Relaxed surfaces of FeCo11 (P-3m1)

Miller indices refer to the conventional cell with roughly a = 5.0 Å, c = 6.1 Å. A slab's termination, or an adsorbate's site, needn't be the most stable one. Unless it was free, the lattice is the bulk crystal's, which may come from another functional.

A (0001) slab (22 Co and 2 Fe atoms, net moment 44.7 μB), relaxed in r2SCAN:
24
Lattice="4.9789 0 0 -2.4894 4.3118 0 0 0 24.3403" pbc="T T F"
Co 0 1.447 7.138
Co -1.236 3.588 7.138
Co 1.236 3.588 7.138
Co 2.489 1.437 7.2
Fe 0 0 9.08
Co -1.241 2.158 9.127
Co 1.241 2.158 9.127
Co 0 4.308 9.127
Co 1.251 0.722 11.164
Co 3.728 0.722 11.164
Co 0 2.875 11.151
Co 2.489 2.868 11.164
Co 0 1.444 13.177
Co 2.489 1.437 13.189
Co -1.239 3.59 13.177
Co 1.239 3.59 13.177
Co 2.489 0.004 15.213
Co 1.248 2.154 15.213
Co 3.731 2.154 15.213
Fe 0 0 15.26
Co 0 2.875 17.14
Co 1.253 0.723 17.202
Co 3.726 0.723 17.202
Co 2.489 2.865 17.202

A (0001) slab with O added as an adsorbate (66 Co, 6 Fe and 1 O atoms, net moment 136.7 μB), relaxed in r2SCAN with the first 36 atoms held:
73
Lattice="0 8.6236 0 -7.4683 4.3118 0 0 0 24.3403" pbc="T T F"
Co 0 1.447 5.888
Co -6.215 3.588 5.888
Co -3.742 3.588 5.888
Co -1.236 3.588 5.888
Co -2.489 5.759 5.888
Co -6.232 7.9 5.888
Co -3.726 7.9 5.888
Co -1.253 7.9 5.888
Co -4.979 10.07 5.888
Co -2.489 1.437 5.95
Co -4.979 5.749 5.95
Co 0 5.749 5.95
Fe 0 0 7.83
Fe -2.489 4.312 7.83
Fe -4.979 8.624 7.83
Co -3.737 2.158 7.877
Co -1.241 2.158 7.877
Co -4.979 4.308 7.877
Co 0 4.308 7.877
Co -6.227 6.47 7.877
Co -3.731 6.47 7.877
Co -1.248 6.47 7.877
Co -2.489 8.62 7.877
Co -6.22 10.781 7.877
Co -1.251 0.722 9.914
Co -4.979 2.875 9.901
Co -2.489 2.868 9.914
Co 0 2.875 9.901
Co -6.218 5.034 9.914
Co -3.74 5.034 9.914
Co -1.239 5.034 9.914
Co -4.979 7.18 9.914
Co -2.489 7.186 9.901
Co 0 7.18 9.914
Co -6.23 9.346 9.914
Co -3.728 9.346 9.914
Co -2.503 1.445 11.938
Co -0.003 1.44 11.934
Co -3.749 3.597 11.932
Co -1.239 3.587 11.909
Co -4.979 5.744 11.948
Co -2.477 5.763 11.919
Co -6.23 7.887 11.919
Co -3.726 7.903 11.909
Co -1.249 7.907 11.934
Co -7.464 10.063 11.948
Co -4.99 10.072 11.932
Co -6.225 3.594 11.957
Co -3.719 6.472 13.929
Co -7.464 8.608 13.929
Co -3.748 2.164 13.968
Co -1.259 2.16 13.951
Co -4.977 4.312 14.026
Fe -2.477 4.32 13.97
Co -6.213 6.445 13.984
Co -1.22 6.469 13.984
Fe -4.98 8.609 13.97
Co -2.5 8.634 13.951
Co -6.223 10.778 14.026
Fe -0.003 0.002 14.101
Co -2.507 2.889 15.924
Co -0.021 2.877 15.874
Co -1.23 5.024 15.924
Co -3.698 5.071 15.918
Co -4.966 7.177 15.924
Co -2.502 7.204 15.874
Co -6.24 9.291 15.918
Co -3.755 9.35 15.924
Co -1.328 0.766 15.965
Co -4.958 2.862 16.035
Co -6.231 5.123 16.147
Co -0.084 7.147 16.147
O -6.226 3.595 17.188

A (0001) slab with O added as an adsorbate (66 Co, 6 Fe and 1 O atoms, net moment 136.7 μB), relaxed in r2SCAN with the first 36 atoms held:
73
Lattice="0 8.6236 0 -7.4683 4.3118 0 0 0 24.3403" pbc="T T F"
Co 0 1.447 5.888
Co -6.215 3.588 5.888
Co -3.742 3.588 5.888
Co -1.236 3.588 5.888
Co -2.489 5.759 5.888
Co -6.232 7.9 5.888
Co -3.726 7.9 5.888
Co -1.253 7.9 5.888
Co -4.979 10.07 5.888
Co -2.489 1.437 5.95
Co -4.979 5.749 5.95
Co 0 5.749 5.95
Fe 0 0 7.83
Fe -2.489 4.312 7.83
Fe -4.979 8.624 7.83
Co -3.737 2.158 7.877
Co -1.241 2.158 7.877
Co -4.979 4.308 7.877
Co 0 4.308 7.877
Co -6.227 6.47 7.877
Co -3.731 6.47 7.877
Co -1.248 6.47 7.877
Co -2.489 8.62 7.877
Co -6.22 10.781 7.877
Co -1.251 0.722 9.914
Co -4.979 2.875 9.901
Co -2.489 2.868 9.914
Co 0 2.875 9.901
Co -6.218 5.034 9.914
Co -3.74 5.034 9.914
Co -1.239 5.034 9.914
Co -4.979 7.18 9.914
Co -2.489 7.186 9.901
Co 0 7.18 9.914
Co -6.23 9.346 9.914
Co -3.728 9.346 9.914
Co -2.49 1.438 11.936
Co -0.007 1.446 11.925
Co -6.212 3.595 11.925
Co -3.732 3.594 11.944
Co -1.247 3.594 11.944
Co -4.978 5.749 11.936
Co -2.489 5.747 11.944
Co -0.001 5.749 11.936
Co -6.235 7.907 11.925
Co -3.73 7.894 11.925
Co -1.249 7.894 11.926
Co -4.972 10.07 11.926
Co -6.229 6.471 13.938
Co -2.489 8.617 13.937
Co -6.218 10.782 13.937
Fe 0 0 13.992
Co -3.716 2.148 13.97
Co -1.262 2.147 13.97
Co -4.977 4.331 13.97
Co -0.002 4.331 13.97
Co -3.749 6.457 13.97
Co -1.229 6.456 13.97
Fe -4.979 8.623 13.992
Fe -2.489 4.312 14.107
Co -6.225 5.035 15.943
Co -7.441 7.171 15.861
Co -4.984 7.185 15.943
Co -2.49 7.219 15.862
Co -6.222 9.347 15.942
Co -3.731 9.34 15.943
Co -1.248 9.339 15.942
Co -7.465 11.497 15.943
Co -5.007 11.482 15.862
Co -2.489 2.817 16.137
Co -3.783 5.059 16.135
Co -1.195 5.059 16.137
O -2.49 4.312 17.244

A (0001) slab with O added as an adsorbate (66 Co, 6 Fe and 1 O atoms, net moment 136.5 μB), relaxed in r2SCAN with the first 36 atoms held:
73
Lattice="0 8.6236 0 -7.4683 4.3118 0 0 0 24.3403" pbc="T T F"
Co 0 1.447 5.888
Co -6.215 3.588 5.888
Co -3.742 3.588 5.888
Co -1.236 3.588 5.888
Co -2.489 5.759 5.888
Co -6.232 7.9 5.888
Co -3.726 7.9 5.888
Co -1.253 7.9 5.888
Co -4.979 10.07 5.888
Co -2.489 1.437 5.95
Co -4.979 5.749 5.95
Co 0 5.749 5.95
Fe 0 0 7.83
Fe -2.489 4.312 7.83
Fe -4.979 8.624 7.83
Co -3.737 2.158 7.877
Co -1.241 2.158 7.877
Co -4.979 4.308 7.877
Co 0 4.308 7.877
Co -6.227 6.47 7.877
Co -3.731 6.47 7.877
Co -1.248 6.47 7.877
Co -2.489 8.62 7.877
Co -6.22 10.781 7.877
Co -1.251 0.722 9.914
Co -4.979 2.875 9.901
Co -2.489 2.868 9.914
Co 0 2.875 9.901
Co -6.218 5.034 9.914
Co -3.74 5.034 9.914
Co -1.239 5.034 9.914
Co -4.979 7.18 9.914
Co -2.489 7.186 9.901
Co 0 7.18 9.914
Co -6.23 9.346 9.914
Co -3.728 9.346 9.914
Co -2.494 1.44 11.948
Co -0.002 1.447 11.919
Co -6.211 3.586 11.926
Co -3.738 3.586 11.943
Co -1.239 3.592 11.923
Co -4.981 5.742 11.939
Co -2.488 5.751 11.925
Co -6.224 7.903 11.925
Co -3.73 7.901 11.923
Co -1.254 7.902 11.919
Co -7.463 10.066 11.939
Co -4.975 10.068 11.943
Co -3.73 6.459 13.945
Co -7.459 8.624 13.945
Co -3.719 2.147 14.02
Co -1.238 2.156 13.952
Fe -7.457 4.305 13.975
Co -4.975 4.307 13.981
Fe -2.475 4.291 14.028
Co -6.212 6.467 13.952
Co -1.238 6.458 13.952
Fe -4.954 8.622 14.028
Co -2.486 8.618 13.952
Co -6.218 10.779 13.981
Co -1.252 0.723 15.901
Co -0.009 2.883 15.874
Co -6.248 5.054 15.932
Co -3.757 5.094 15.931
Co -1.236 5.075 15.943
Co -5.013 7.157 15.943
Co -2.501 7.19 15.874
Co -0.033 7.196 15.932
Co -6.29 9.33 15.931
Co -5.052 2.917 15.994
Co -2.44 2.918 16.086
Co -3.747 9.278 16.086
O -3.773 2.178 17.136
